Relaxed point defects in YAlO3 (P63cm)

Each is one defect in a periodic cell, named by the atoms that it adds and removes. Nearby atoms may have rearranged, and its site needn't be the most stable one. Unless it was free, the lattice is the bulk crystal's, which may come from another functional.

Y in place of one O atom (Al18O53Y19, charge +4, atomic moments summing to 0.6 μB), loosely relaxed in r2SCAN:
90
Lattice="8.9016 5.1393 0 0 10.2787 0 0 0 11.4764" pbc="T T T"
Y 2.98 1.737 0.051
Y 2.988 8.513 0.092
Y 5.974 10.284 0.053
Y 3.054 5.118 0.239
Y 0.079 3.426 0.487
Y 0.051 6.853 0.482
Y 6.04 13.738 0.469
Y 6.068 6.825 0.554
O 1.936 10.255 1.118
O 2.123 3.336 1.341
O 7.799 10.285 1.321
O 8.455 6.541 1.415
O 8.29 14.029 1.425
O 4.999 5.151 1.506
O 2.131 6.869 1.543
O 4.754 11.791 1.534
O 4.59 8.918 1.642
Al 0.603 10.371 2.328
O 6.421 7.332 2.749
O 0.043 3.573 2.985
O 8.732 11.985 2.984
O 6.135 13.546 2.966
Al 5.497 8.68 3.108
Al 5.478 11.947 3.11
Al 1.857 3.229 3.229
Al 4.907 4.688 3.204
Al 1.579 7.249 3.196
Y 3.177 10.282 3.235
Al 8.087 10.291 3.19
O 1.528 1.403 3.297
Al 8.07 7.057 3.274
O 1.396 9.002 3.349
Al 7.938 13.699 3.263
O 3.197 4.441 3.396
O 6.248 10.331 3.358
O 8.151 5.215 3.507
O 4.618 8.693 4.626
O 4.546 11.85 4.593
O 5.256 5.163 4.863
O 2.006 6.89 4.856
O 8.135 10.289 5.025
O 7.88 13.479 5.041
O 1.864 3.247 5.091
O 7.899 7.154 5.054
Y 3.029 5.069 5.641
Y 0.047 10.303 5.646
Y 5.995 10.284 5.803
Y 6.021 6.835 6.207
Y 2.993 1.773 6.327
Y 0.045 3.48 6.32
Y 0.052 6.809 6.262
Y 3.033 8.458 6.305
Y 6.04 13.757 6.267
O 7.147 5.162 7.034
O 1.005 8.701 7.022
O 0.968 1.543 7.077
O 3.989 3.561 7.081
O 1.286 5.175 7.143
O 3.98 6.671 7.074
O 6.785 8.718 7.107
O 4.134 10.252 7.083
O 6.819 11.859 7.085
O 6.017 6.823 8.732
O 8.9 8.603 8.737
O 8.895 11.984 8.711
O 6.031 13.745 8.731
Al 0.984 1.76 8.821
O 3.058 1.77 8.829
Al 0.996 8.508 8.805
O 3.043 8.478 8.814
Al 4.057 3.504 8.908
Al 1.093 5.156 8.934
Al 6.948 5.152 8.86
Al 4.062 6.764 8.917
Al 6.955 8.57 8.925
Al 4.083 10.266 8.859
Al 6.973 11.994 8.911
O 0.001 10.241 8.985
O 6.027 10.297 9.132
O 3.07 5.133 9.164
O 1.009 1.868 10.574
O 1.027 8.369 10.59
O 3.942 10.243 10.626
O 4.199 3.399 10.733
O 6.808 5.152 10.708
O 0.977 5.17 10.758
O 4.2 6.871 10.766
O 6.986 8.43 10.77
O 7.011 12.132 10.76
Y 0.046 10.26 11.177

Y in place of one O atom (Al18O53Y19, charge -2, atomic moments summing to 0.6 μB), loosely relaxed in r2SCAN:
90
Lattice="8.9016 5.1393 0 0 10.2787 0 0 0 11.4764" pbc="T T T"
Y 3.025 5.147 0.001
Y 5.985 10.285 0.004
Y 5.966 6.865 0.076
Y 0.058 6.866 0.45
Y 0.117 3.439 0.481
Y 3.005 8.558 0.475
Y 3.024 11.963 0.468
Y 5.945 3.447 0.726
O 8.079 13.851 1.249
O 4.879 5.369 1.254
O 2.106 6.718 1.291
O 5.1 8.603 1.329
O 1.85 10.267 1.275
O 5.044 11.748 1.289
O 2.161 3.549 1.378
O 7.899 6.757 1.51
O 7.823 10.304 1.562
O 4.511 3.431 2.865
O 0.227 7.078 2.948
O 2.92 8.57 2.923
Al 7.569 5.828 3.039
O 3.012 11.762 2.976
Al 2.682 3.432 3.112
Al 4.955 5.182 3.126
Y 7.493 8.561 3.144
Al 2.023 10.232 3.149
Al 7.539 11.274 3.12
Al 7.947 13.683 3.147
Al 2.02 6.893 3.158
Al 4.717 8.568 3.182
Al 4.942 11.967 3.159
O 5.684 6.979 3.292
O 0.235 9.991 3.33
O 3.027 5.378 3.372
O 5.692 10.17 3.367
O 8.023 6.776 4.588
O 8.073 10.423 4.668
O 2.078 3.328 4.832
O 5.089 5.044 4.975
O 1.929 7.033 5.011
O 4.61 8.527 4.997
O 2.166 10.25 5.005
O 4.931 12.093 5.005
O 7.862 13.573 5.024
Y 3.016 5.182 5.749
Y 0.056 10.246 5.749
Y 5.951 10.202 5.729
Y 5.985 6.93 5.759
Y 8.896 8.551 5.997
Y 0.012 6.836 6.182
Y 3.017 11.998 6.168
Y 5.967 13.713 6.246
Y 2.956 8.573 6.328
O 0.935 1.634 7.039
O 1.131 5.089 7.04
O 3.892 3.552 7.112
O 7.062 5.277 7.061
O 4.048 6.732 7.083
O 6.904 8.59 7.081
O 0.863 8.674 7.129
O 4.143 10.307 7.125
O 6.896 11.811 7.107
O 0.054 3.428 8.739
O 2.97 8.565 8.714
O 5.999 13.705 8.682
O 0.051 6.817 8.758
O 2.985 11.995 8.76
Al 1.021 1.754 8.86
Al 4.003 3.419 8.902
Al 1.008 5.104 8.866
Al 6.96 5.154 8.858
Al 4.014 6.855 8.851
Al 1.012 8.543 8.9
Al 7.013 8.56 8.874
Al 3.99 10.292 8.894
Al 6.972 11.988 8.904
O 5.997 6.883 9.006
O 0.04 0.037 9.079
O 2.996 5.133 9.076
O 5.988 10.25 9.102
O 3.963 7.01 10.629
O 1.092 1.855 10.687
O 4.12 3.31 10.701
O 6.84 5.028 10.672
O 0.893 5.128 10.687
O 1.097 8.455 10.675
O 7.165 8.536 10.699
O 3.871 10.249 10.675
O 7.021 12.116 10.708
Y 0.039 10.276 11.455

Al in place of one O atom (Al19O53Y18, charge +1), loosely relaxed in r2SCAN:
90
Lattice="8.9016 5.1393 0 0 10.2787 0 0 0 11.4764" pbc="T T T"
Y 3.018 5.139 0.048
Y 0.056 3.419 0.493
Y 0.057 6.86 0.493
Y 5.986 6.863 0.472
Y 3 8.59 0.456
Y 3.002 11.967 0.458
Y 5.984 13.693 0.47
O 1.682 10.278 1.141
O 5.063 8.729 1.294
O 7.802 10.279 1.323
O 5.065 11.828 1.295
O 2.092 3.517 1.372
O 4.897 5.139 1.366
O 2.093 6.76 1.372
O 8.228 6.553 1.457
O 8.228 14.006 1.459
Al 0.313 10.282 2.335
O 5.912 6.989 2.94
O 5.91 13.568 2.942
O 3.102 8.605 2.995
O 8.851 8.583 2.982
O 3.102 11.948 2.996
O 8.851 11.973 2.981
Al 4.982 8.602 3.135
Al 4.982 11.952 3.136
Al 2.022 3.389 3.163
Al 5.014 5.134 3.16
Al 2.02 6.89 3.162
Al 7.95 10.277 3.152
O 3.017 5.134 3.344
Al 7.709 7.001 3.266
O 5.97 10.277 3.346
Al 7.708 13.556 3.267
O 7.815 5.138 3.488
Al 2.406 10.278 3.701
O 1.953 3.271 4.938
O 5.163 5.139 4.931
O 1.954 7.006 4.936
O 7.86 7.105 5.03
O 4.933 8.433 4.96
O 8.101 10.278 4.961
O 4.933 12.123 4.961
O 7.861 13.453 5.031
Y 8.895 5.141 5.638
Y 3.022 5.14 5.705
Y 5.974 10.279 5.743
Y 0.057 3.452 6.238
Y 0.057 6.826 6.237
Y 5.967 6.875 6.238
Y 5.967 13.68 6.238
Y 3.047 8.55 6.258
Y 3.047 12.005 6.258
O 0.975 1.561 7.026
O 7.12 5.138 7.035
O 0.976 8.718 7.026
O 3.919 3.592 7.101
O 1.248 5.14 7.101
O 3.918 6.687 7.101
O 6.886 8.714 7.118
O 4.167 10.279 7.122
O 6.887 11.843 7.119
O 3.022 1.745 8.725
O 0.068 3.442 8.705
O 0.068 6.84 8.705
O 5.972 6.841 8.726
O 3.023 8.536 8.725
O 5.972 13.718 8.726
Al 1.062 1.769 8.816
Al 6.91 5.14 8.828
Al 1.062 8.512 8.816
Al 4.007 3.442 8.908
Al 1.057 5.141 8.902
Al 4.007 6.838 8.908
Al 6.988 8.563 8.899
Al 4.012 10.279 8.901
Al 6.988 11.997 8.9
O 0.026 10.28 8.964
O 6.006 10.28 9.144
O 3.026 5.141 9.153
O 1.094 1.872 10.614
O 6.79 5.139 10.647
O 1.093 8.407 10.613
O 4.094 3.306 10.72
O 0.893 5.14 10.717
O 4.095 6.973 10.72
O 7.086 8.386 10.7
O 3.84 10.28 10.677
O 7.086 12.171 10.7
Y 0.038 10.279 11.118
Y 5.993 10.279 11.465

Al in place of one O atom (Al19O53Y18, charge +3), relaxed in r2SCAN:
90
Lattice="8.9016 5.1393 0 0 10.2787 0 0 0 11.4764" pbc="T T T"
Y 2.968 5.139 0.021
Y 2.981 1.724 0.426
Y 0.004 3.444 0.426
Y 5.917 3.42 0.426
Y 0.004 6.835 0.426
Y 5.918 6.858 0.426
Y 2.981 8.555 0.426
O 5.029 8.711 1.286
O 7.746 10.278 1.286
O 5.028 11.846 1.286
O 2.032 3.517 1.359
O 4.84 5.139 1.359
O 2.032 6.761 1.359
O 8.095 6.536 1.503
O 1.615 10.278 1.5
O 8.095 14.02 1.501
Al 0.002 10.277 2.319
O 5.919 6.974 2.944
O 3.08 8.613 2.944
O 8.804 8.638 2.945
O 3.079 11.942 2.946
O 8.804 11.917 2.945
O 5.92 13.582 2.945
Al 1.99 3.444 3.143
Al 4.922 5.138 3.142
Al 1.99 6.832 3.142
Al 4.963 8.595 3.122
Al 7.877 10.278 3.121
Al 4.963 11.96 3.122
Al 7.701 7.218 3.235
Al 2.399 10.277 3.238
Al 7.702 13.339 3.236
O 2.967 5.138 3.32
O 5.934 10.277 3.322
O 1.894 3.279 4.9
O 5.115 5.14 4.899
O 1.894 6.999 4.899
O 4.88 8.452 4.934
O 8.043 10.278 4.934
O 4.88 12.104 4.934
O 7.83 6.996 4.955
O 2.147 10.278 4.958
O 7.829 13.56 4.956
Y 2.968 5.139 5.717
Y 0.002 10.278 5.713
Y 5.934 10.279 5.755
Y 2.984 1.725 6.219
Y 0.003 3.446 6.218
Y 5.916 3.419 6.218
Y 0.003 6.832 6.218
Y 5.916 6.86 6.218
Y 2.984 8.553 6.219
O 0.92 1.592 7.038
O 7.064 5.14 7.037
O 0.92 8.686 7.037
O 3.867 3.582 7.074
O 1.17 5.14 7.074
O 3.867 6.696 7.075
O 6.852 8.691 7.095
O 4.102 10.279 7.096
O 6.852 11.867 7.095
O 2.967 1.745 8.727
O 0.028 3.443 8.727
O 5.91 3.443 8.726
O 0.028 6.839 8.727
O 5.91 6.839 8.727
O 2.968 8.537 8.727
Al 1.027 1.778 8.82
Al 6.85 5.141 8.819
Al 1.027 8.502 8.82
Al 3.951 3.439 8.881
Al 1.003 5.14 8.881
Al 3.951 6.842 8.881
Al 6.932 8.554 8.884
Al 3.943 10.28 8.884
Al 6.932 12.005 8.884
O 0.001 0.001 8.97
O 2.968 5.141 9.127
O 5.936 10.28 9.124
O 1.06 1.834 10.647
O 6.783 5.14 10.646
O 1.06 8.444 10.646
O 4.026 3.306 10.707
O 0.85 5.139 10.707
O 4.027 6.974 10.708
O 7.028 8.387 10.686
O 3.75 10.279 10.686
O 7.027 12.171 10.687
Y 0.001 -0.001 11.11
Y 5.935 10.278 11.447

Al in place of one O atom (Al19O53Y18, charge +5), loosely relaxed in r2SCAN:
90
Lattice="8.9016 5.1393 0 0 10.2787 0 0 0 11.4764" pbc="T T T"
Y 2.971 5.132 0.022
Y 0.024 3.478 0.215
Y 5.937 13.694 0.259
Y 5.816 6.84 0.357
Y 0.002 6.879 0.384
Y 2.969 8.576 0.443
Y 2.988 11.971 0.35
O 4.824 5.051 1.253
O 7.851 10.271 1.332
O 5.063 11.905 1.251
O 7.929 13.858 1.251
O 1.97 3.505 1.359
O 2.041 6.718 1.424
O 5.037 8.699 1.353
O 1.771 10.308 1.396
O 8.354 7.729 2.344
O 5.806 6.706 2.857
O 3.169 11.927 2.936
Al 2.488 3.304 3.011
O 2.987 8.627 2.984
Al 7.667 10.747 2.99
O 8.79 12.176 2.957
O 5.933 13.656 2.986
Al 5.009 5.008 3.108
Al 1.789 7.155 3.103
Al 4.889 8.501 3.1
Al 2.258 10.33 3.098
Al 5.009 12.045 3.106
Al 7.766 13.725 3.114
Al 7.486 6.496 3.263
O 5.927 10.473 3.331
O 3.29 4.768 3.428
O 8.435 5.075 3.359
Al 8.801 8.423 3.892
O 1.522 3.197 4.533
O 8.205 9.956 4.512
O 1.916 6.913 4.827
O 2.038 10.314 4.844
O 7.889 7.209 4.877
O 4.947 8.439 4.864
O 5.267 5.183 4.952
O 4.835 12.152 4.957
O 7.815 13.48 4.973
Y 3.036 5.138 5.653
Y 5.913 10.294 5.7
Y 8.865 15.372 5.703
Y 2.98 8.552 6.115
Y 0.05 6.869 6.192
Y 2.976 11.93 6.204
Y 5.944 13.698 6.213
Y 5.905 6.865 6.271
Y 8.901 8.543 6.611
O 3.803 3.54 7.027
O 1.188 5.118 7.032
O 3.847 6.714 7.004
O 0.945 8.685 6.988
O 4.11 10.254 7.01
O 6.902 11.785 7.04
O 0.91 1.54 7.081
O 7.111 5.189 7.077
O 6.837 8.739 7.102
O 5.937 3.434 8.708
O 0.077 6.864 8.663
O 5.87 6.878 8.713
O 2.978 8.549 8.668
O 2.96 11.925 8.705
O 0.016 3.421 8.828
Al 3.93 3.434 8.834
Al 3.923 6.861 8.849
Al 1.038 8.546 8.823
Al 6.948 11.958 8.833
Al 1.042 1.598 8.902
Al 6.94 5.141 8.863
Al 1.071 5.229 8.871
Al 6.815 8.562 8.918
Al 3.95 10.235 8.857
O 2.975 5.191 9.067
O 0.065 10.211 9.062
O 5.892 10.238 9.088
O 3.955 3.307 10.618
O 7.045 12.062 10.608
O 1.029 1.766 10.703
O 0.882 5.19 10.666
O 6.86 5.239 10.665
O 3.994 6.987 10.691
O 1.113 8.424 10.652
O 6.959 8.393 10.713
O 3.799 10.237 10.674
Y 0.058 10.166 11.405
Y 5.929 10.285 11.462

Al in place of one O atom (Al19O53Y18, charge -1), relaxed in r2SCAN:
90
Lattice="8.9016 5.1393 0 0 10.2787 0 0 0 11.4764" pbc="T T T"
Y 2.968 5.14 0.06
Y 5.955 6.853 0.466
Y 8.891 8.549 0.465
Y 2.959 8.583 0.465
Y 2.959 11.974 0.464
Y 8.89 12.008 0.465
Y 5.955 13.703 0.464
O 8.072 6.577 1.275
O 5.037 8.724 1.281
O 1.665 10.279 1.277
O 7.731 10.278 1.28
O 5.036 11.834 1.28
O 8.069 13.975 1.277
O 2.025 3.507 1.366
O 4.852 5.139 1.365
O 2.026 6.77 1.365
Al 8.9 5.146 2.503
O 5.911 6.994 2.947
O 3.1 8.614 2.946
O 8.785 8.658 2.945
O 3.106 11.937 2.945
O 8.788 11.9 2.944
O 5.913 13.558 2.944
Al 4.958 8.588 3.131
Al 7.883 10.279 3.131
Al 4.961 11.966 3.13
Al 1.929 3.338 3.157
Al 5.049 5.138 3.156
Al 1.926 6.944 3.155
O 2.967 5.134 3.332
Al 7.793 7.065 3.299
Al 2.218 10.281 3.293
O 5.934 10.278 3.333
Al 7.793 13.499 3.292
O 1.891 3.276 4.932
O 5.118 5.14 4.932
O 1.892 7.002 4.931
O 4.877 8.446 4.959
O 8.052 10.279 4.958
O 4.877 12.112 4.957
O 7.736 7.16 5.066
O 2.332 10.278 5.061
O 7.736 13.398 5.061
Y 0 0.001 5.351
Y 2.968 5.139 5.667
Y 5.935 10.279 5.732
Y 2.981 8.561 6.25
Y 8.9 11.979 6.249
Y 5.924 13.697 6.249
Y 5.924 6.862 6.252
Y 8.9 8.58 6.253
Y 2.98 11.997 6.25
O 0.911 1.576 7.031
O 7.081 5.14 7.031
O 0.911 8.703 7.03
O 3.854 3.605 7.1
O 1.196 5.141 7.101
O 3.852 6.673 7.101
O 6.828 8.733 7.128
O 4.149 10.279 7.127
O 6.828 11.825 7.128
O 2.979 1.732 8.718
O 0.011 3.446 8.718
O 5.915 3.427 8.718
O 0.011 6.836 8.718
O 5.914 6.854 8.717
O 2.979 8.549 8.717
Al 1.008 1.744 8.811
Al 6.889 5.14 8.81
Al 1.008 8.536 8.81
Al 3.949 3.442 8.899
Al 1.007 5.141 8.899
Al 3.949 6.839 8.899
Al 6.923 8.568 8.894
Al 3.958 10.279 8.894
Al 6.924 11.991 8.894
O 0.002 0 8.997
O 5.935 10.279 9.144
O 2.968 5.141 9.155
O 1.081 1.871 10.61
O 6.74 5.14 10.61
O 1.083 8.406 10.61
O 4.025 3.307 10.709
O 0.852 5.139 10.71
O 4.026 6.972 10.71
O 7.015 8.408 10.677
O 3.774 10.278 10.677
O 7.014 12.149 10.677
Y 0.001 10.277 11.184
Y 5.935 10.279 11.455

Al in place of one O atom (Al19O53Y18, charge -3), loosely relaxed in r2SCAN:
90
Lattice="8.9016 5.1393 0 0 10.2787 0 0 0 11.4764" pbc="T T T"
Y 2.979 5.141 0.025
Y 0.026 6.875 0.449
Y 8.883 8.594 0.425
Y 2.975 8.59 0.545
Y 5.95 13.652 0.53
Y 2.95 1.745 0.57
Y 5.943 6.85 0.641
O 1.664 10.268 1.115
O 1.964 3.624 1.252
O 2.036 6.732 1.319
O 8.074 6.734 1.253
O 5.03 8.786 1.275
O 7.768 10.348 1.273
O 5.024 11.757 1.293
O 8.04 13.839 1.276
O 4.787 5.082 1.483
Al 1.108 10.795 2.734
O 6.197 7.292 2.92
O 6.072 13.469 2.931
O 3.622 2.843 2.988
O 0.015 6.865 2.992
O 3.25 8.173 3.03
O 8.821 8.764 2.966
Al 1.834 3.291 3.134
Al 4.545 4.391 3.135
Al 7.929 7.066 3.142
Al 5.079 8.653 3.128
Al 7.96 10.362 3.147
Al 7.857 13.681 3.125
Al 2.008 6.808 3.18
Al 4.886 11.801 3.176
O 8.295 5.197 3.293
O 2.707 5.129 3.387
O 6.129 10.292 3.373
Al 2.866 9.858 3.914
O 5.032 5.004 4.782
O 1.867 3.243 5.011
O 1.93 7.001 5.024
O 7.923 7.055 4.984
O 4.951 8.412 4.996
O 8.122 10.311 5.011
O 5.004 12.126 5.029
O 7.892 13.549 4.966
Y 0.073 10.268 5.592
Y 2.945 5.106 5.695
Y 5.953 10.258 5.729
Y 5.971 6.795 6.038
Y 0.017 3.425 6.246
Y 0.033 6.868 6.202
Y 3.038 11.97 6.188
Y 5.974 13.691 6.195
Y 3.06 8.475 6.406
O 7.118 5.141 7.032
O 0.966 1.531 7.064
O 3.909 3.563 7.085
O 1.192 5.153 7.111
O 3.978 6.595 7.104
O 6.829 8.635 7.094
O 0.961 8.738 7.091
O 6.877 11.85 7.105
O 4.163 10.269 7.161
O 3.002 1.734 8.707
O 0.017 3.425 8.701
O 5.947 3.435 8.7
O 5.957 6.815 8.727
O 0.025 6.866 8.706
O 3.023 8.495 8.745
Al 1.031 1.728 8.848
Al 3.982 3.417 8.894
Al 1.016 5.147 8.882
Al 6.892 5.144 8.852
Al 4.034 6.801 8.925
Al 1.003 8.539 8.871
Al 6.919 8.511 8.881
Al 3.984 10.3 8.923
Al 6.947 12.004 8.88
O 3.012 5.125 9.128
O 8.863 5.135 9.054
O 5.97 10.278 9.108
O 1.083 1.86 10.62
O 0.859 5.166 10.645
O 1.088 8.435 10.636
O 4.048 3.277 10.703
O 6.682 5.126 10.672
O 4.071 6.971 10.733
O 6.98 8.389 10.666
O 3.783 10.297 10.681
O 7.014 12.156 10.655
Y 8.83 5.147 11.309
Y 5.944 10.28 11.438

Al in place of one O atom (Al19O53Y18, charge +2, atomic moments summing to 0.4 μB), loosely relaxed in r2SCAN:
90
Lattice="8.9016 5.1393 0 0 10.2787 0 0 0 11.4764" pbc="T T T"
Y 2.967 5.138 0.027
Y 5.924 3.422 0.442
Y 0.003 6.841 0.44
Y 5.938 6.857 0.432
Y 2.971 8.569 0.432
Y 8.898 8.56 0.442
Y 2.966 11.986 0.444
O 5.034 8.716 1.278
O 7.744 10.267 1.286
O 5.022 11.84 1.287
O 2.031 3.517 1.363
O 4.842 5.139 1.356
O 8.107 6.545 1.38
O 2.03 6.762 1.355
O 1.615 10.295 1.389
O 8.098 14.03 1.511
Al 0.014 0.023 2.364
O 5.9 6.968 2.942
O 3.092 8.59 2.941
O 8.795 11.896 2.944
O 5.912 13.564 2.945
O 8.789 8.59 2.952
O 3.047 11.903 2.952
Al 1.975 3.421 3.148
Al 4.947 5.151 3.143
Al 1.987 6.862 3.142
Al 4.963 8.589 3.12
Al 7.879 10.246 3.122
Al 4.937 11.946 3.122
Al 7.712 13.345 3.223
O 2.966 5.135 3.324
Al 7.706 7.091 3.264
Al 2.292 10.211 3.261
O 5.931 10.269 3.325
O 1.894 3.282 4.91
O 5.118 5.146 4.906
O 1.898 7.005 4.906
O 4.88 8.451 4.941
O 8.045 10.28 4.936
O 4.882 12.106 4.935
O 7.832 13.566 4.945
O 7.802 7.058 5.02
O 2.208 10.286 5.015
Y 0.012 0.021 5.648
Y 2.97 5.144 5.705
Y 5.935 10.278 5.749
Y 2.992 1.729 6.228
Y 5.922 3.427 6.212
Y 0.001 3.455 6.23
Y 0.007 6.842 6.213
Y 5.919 6.868 6.237
Y 2.988 8.559 6.235
O 0.92 1.592 7.035
O 7.08 5.138 7.031
O 0.91 8.701 7.031
O 3.877 3.597 7.077
O 1.177 5.157 7.077
O 3.863 6.692 7.085
O 6.843 8.712 7.108
O 4.122 10.282 7.107
O 6.854 11.871 7.089
O 2.976 1.749 8.716
O 5.917 3.44 8.718
O 0.027 3.452 8.716
O 0.021 6.845 8.719
O 5.916 6.84 8.723
O 2.966 8.544 8.723
Al 1.027 1.777 8.814
Al 6.866 5.138 8.816
Al 1.017 8.517 8.816
Al 3.956 3.442 8.884
Al 1.003 5.148 8.884
Al 3.95 6.842 8.887
Al 6.934 8.566 8.886
Al 3.951 10.288 8.886
Al 6.934 12.01 8.882
O 0.004 0.007 8.97
O 2.967 5.139 9.134
O 5.944 10.297 9.128
O 1.07 1.851 10.625
O 6.775 5.128 10.636
O 1.055 8.433 10.637
O 4.033 3.304 10.708
O 0.846 5.145 10.707
O 4.028 6.976 10.706
O 7.023 8.399 10.677
O 3.762 10.281 10.679
O 7.03 12.177 10.689
Y 0.005 0.008 11.117
Y 5.936 10.28 11.447

Al in place of one O atom (Al19O53Y18, charge +4, atomic moments summing to 0.5 μB), loosely relaxed in r2SCAN:
90
Lattice="8.9016 5.1393 0 0 10.2787 0 0 0 11.4764" pbc="T T T"
Y 0.017 3.45 0.259
Y 5.928 13.69 0.349
Y 5.849 6.826 0.368
Y 0.004 6.87 0.359
Y 2.96 8.566 0.442
Y 2.982 11.964 0.363
O 2.031 3.531 1.318
O 4.809 5.087 1.286
O 1.786 10.304 1.349
O 7.814 10.286 1.314
O 5.036 11.884 1.286
O 7.952 13.816 1.279
O 2.031 6.7 1.388
O 5.03 8.689 1.353
O 8.576 7.919 2.445
O 5.891 6.749 2.922
Al 2.448 3.355 3.002
Al 7.678 6.484 2.981
O 2.946 8.599 2.982
Al 7.669 10.701 2.993
O 3.094 11.955 2.962
O 8.809 12.116 2.987
O 5.944 13.68 2.978
Al 4.999 5.057 3.117
Al 1.846 7.049 3.103
Al 4.894 8.485 3.102
Al 2.068 10.299 3.103
Al 4.971 12.033 3.115
Al 7.833 13.722 3.111
O 8.726 5.065 3.321
O 5.927 10.458 3.341
O 3.205 4.896 3.386
Al 8.819 8.432 4.037
O 1.566 3.27 4.622
O 8.179 9.965 4.592
O 7.928 7.135 4.838
O 5.192 5.151 4.949
O 1.904 6.913 4.857
O 4.916 8.446 4.874
O 2.066 10.305 4.883
O 4.835 12.153 4.948
O 7.816 13.534 4.949
Y 3.008 5.128 5.673
Y 5.905 10.285 5.702
Y 8.876 15.39 5.709
Y 2.968 8.553 6.131
Y 0.034 6.87 6.173
Y 5.911 6.855 6.198
Y 2.968 11.933 6.189
Y 5.933 13.696 6.2
Y 8.895 8.541 6.675
O 3.797 3.533 7.023
O 3.861 6.708 7
O 0.922 8.68 7.001
O 4.108 10.262 7.014
O 6.898 11.784 7.022
O 0.917 1.536 7.096
O 1.165 5.135 7.056
O 7.095 5.184 7.051
O 6.82 8.722 7.096
O 5.923 13.687 8.645
O 0.048 6.863 8.675
O 5.88 6.869 8.691
O 2.968 8.553 8.651
O 2.962 11.93 8.703
O 0.002 3.41 8.834
Al 3.941 3.417 8.833
Al 6.916 5.128 8.84
Al 3.933 6.859 8.838
Al 1.017 8.551 8.834
Al 6.924 11.968 8.83
Al 1.044 1.587 8.913
Al 1.061 5.239 8.883
Al 6.792 8.553 8.915
Al 3.944 10.24 8.854
O 2.972 5.176 9.054
O 0.035 10.224 9.057
O 5.892 10.246 9.073
O 3.994 3.297 10.617
O 6.789 5.16 10.624
O 1.099 8.425 10.646
O 7.009 12.085 10.611
O 1.038 1.766 10.696
O 0.875 5.165 10.662
O 3.994 6.992 10.658
O 6.952 8.41 10.698
O 3.796 10.235 10.663
Y 8.9 15.332 11.421
Y 2.984 5.136 11.465
Y 5.915 10.285 11.457

Al in place of one O atom (Al19O53Y18, charge -2, atomic moments summing to 0.5 μB), loosely relaxed in r2SCAN:
90
Lattice="8.9016 5.1393 0 0 10.2787 0 0 0 11.4764" pbc="T T T"
Y 2.982 5.131 0.028
Y 0.027 6.866 0.446
Y 8.889 8.587 0.423
Y 2.977 1.734 0.533
Y 2.982 8.568 0.507
Y 5.957 13.652 0.529
Y 5.951 6.838 0.634
O 1.69 10.241 1.179
O 1.969 3.594 1.256
O 2.04 6.72 1.311
O 8.105 6.713 1.311
O 5.029 8.773 1.271
O 7.781 10.334 1.28
O 5.034 11.755 1.291
O 8.044 13.836 1.287
O 4.797 5.08 1.48
Al 1.105 10.884 2.72
O 6.163 7.272 2.933
O 6.078 13.465 2.942
O 3.635 2.854 3.002
O 0.027 6.871 2.995
O 3.173 8.252 2.992
O 8.838 8.738 2.979
Al 1.869 3.343 3.138
Al 4.56 4.402 3.137
Al 5.074 8.671 3.109
Al 7.974 10.351 3.149
Al 7.86 13.659 3.131
Al 1.998 6.814 3.167
Al 7.89 7.073 3.166
Al 4.909 11.82 3.172
O 8.392 5.162 3.336
O 2.709 5.141 3.38
O 6.144 10.29 3.374
Al 2.934 9.917 3.878
O 5.034 5.013 4.787
O 1.866 3.248 5.008
O 1.928 7.015 5.01
O 7.902 7.047 4.988
O 4.891 8.443 4.975
O 8.131 10.307 5.011
O 4.991 12.111 5.037
O 7.89 13.548 4.973
Y 0.039 10.273 5.644
Y 2.939 5.116 5.689
Y 5.964 10.261 5.731
Y 5.941 6.81 6.033
Y 0.015 3.426 6.249
Y 0.032 6.865 6.207
Y 3.026 11.983 6.201
Y 5.966 13.687 6.194
Y 3.031 8.483 6.386
O 7.101 5.154 7.025
O 0.96 1.529 7.065
O 3.895 3.558 7.078
O 1.191 5.149 7.11
O 3.956 6.615 7.095
O 6.821 8.631 7.086
O 0.949 8.741 7.092
O 4.138 10.265 7.132
O 6.875 11.85 7.104
O 3 1.733 8.702
O 0.014 3.415 8.702
O 5.943 3.438 8.696
O 5.948 6.813 8.722
O 0.026 6.864 8.706
O 3.015 8.491 8.739
Al 1.023 1.72 8.855
Al 3.982 3.42 8.892
Al 1.017 5.143 8.883
Al 6.888 5.146 8.853
Al 4.029 6.799 8.922
Al 0.995 8.539 8.874
Al 6.914 8.503 8.879
Al 3.981 10.292 8.907
Al 6.946 12.002 8.88
O 3.015 5.121 9.125
O 8.858 5.133 9.055
O 5.959 10.269 9.098
O 1.086 1.838 10.632
O 0.862 5.155 10.648
O 1.084 8.438 10.64
O 4.055 3.275 10.7
O 6.701 5.128 10.677
O 4.081 6.956 10.73
O 6.985 8.376 10.669
O 3.785 10.292 10.67
O 7.014 12.148 10.654
Y 8.843 5.133 11.326
Y 5.95 10.272 11.437
